Relaxed structures: Fm-3m Rh(110) on F-43m ZnS(110)

2 cells of Rh(110) on 1 of ZnS(110), with [001] along [1-10]; the film is strained by +0.1% and +0.1% in the plane and +0.2% along its normal. The learned potential PET-MAD placed the film on the substrate, for up to three pairs of terminations. DFT then relaxed up to 6 Å on each side of the interface, with the rest of the substrate held and the rest of the film rigid, and the same atoms of each slab alone.

The strained slab of Fm-3m Rh(110) alone (Rh18), relaxed in r2SCAN+rVV10:
18
Lattice="3.7975 0 0 0 5.3705 0 0 0 24" pbc="T T F"
Rh 1.893 0.229 6.766
Rh 1.893 2.914 6.766
Rh 3.791 1.572 7.979
Rh 3.791 4.257 7.979
Rh 1.892 0.23 9.328
Rh 1.892 2.915 9.328
Rh 3.791 1.572 10.684
Rh 3.791 4.258 10.684
Rh 1.892 0.23 12.011
Rh 1.892 2.915 12.011
Rh 3.791 1.572 13.304
Rh 3.791 4.257 13.304
Rh 1.895 0.23 14.674
Rh 1.895 2.915 14.674
Rh 3.794 1.57 16.034
Rh 3.794 4.255 16.034
Rh 1.896 0.226 17.235
Rh 1.896 2.911 17.235
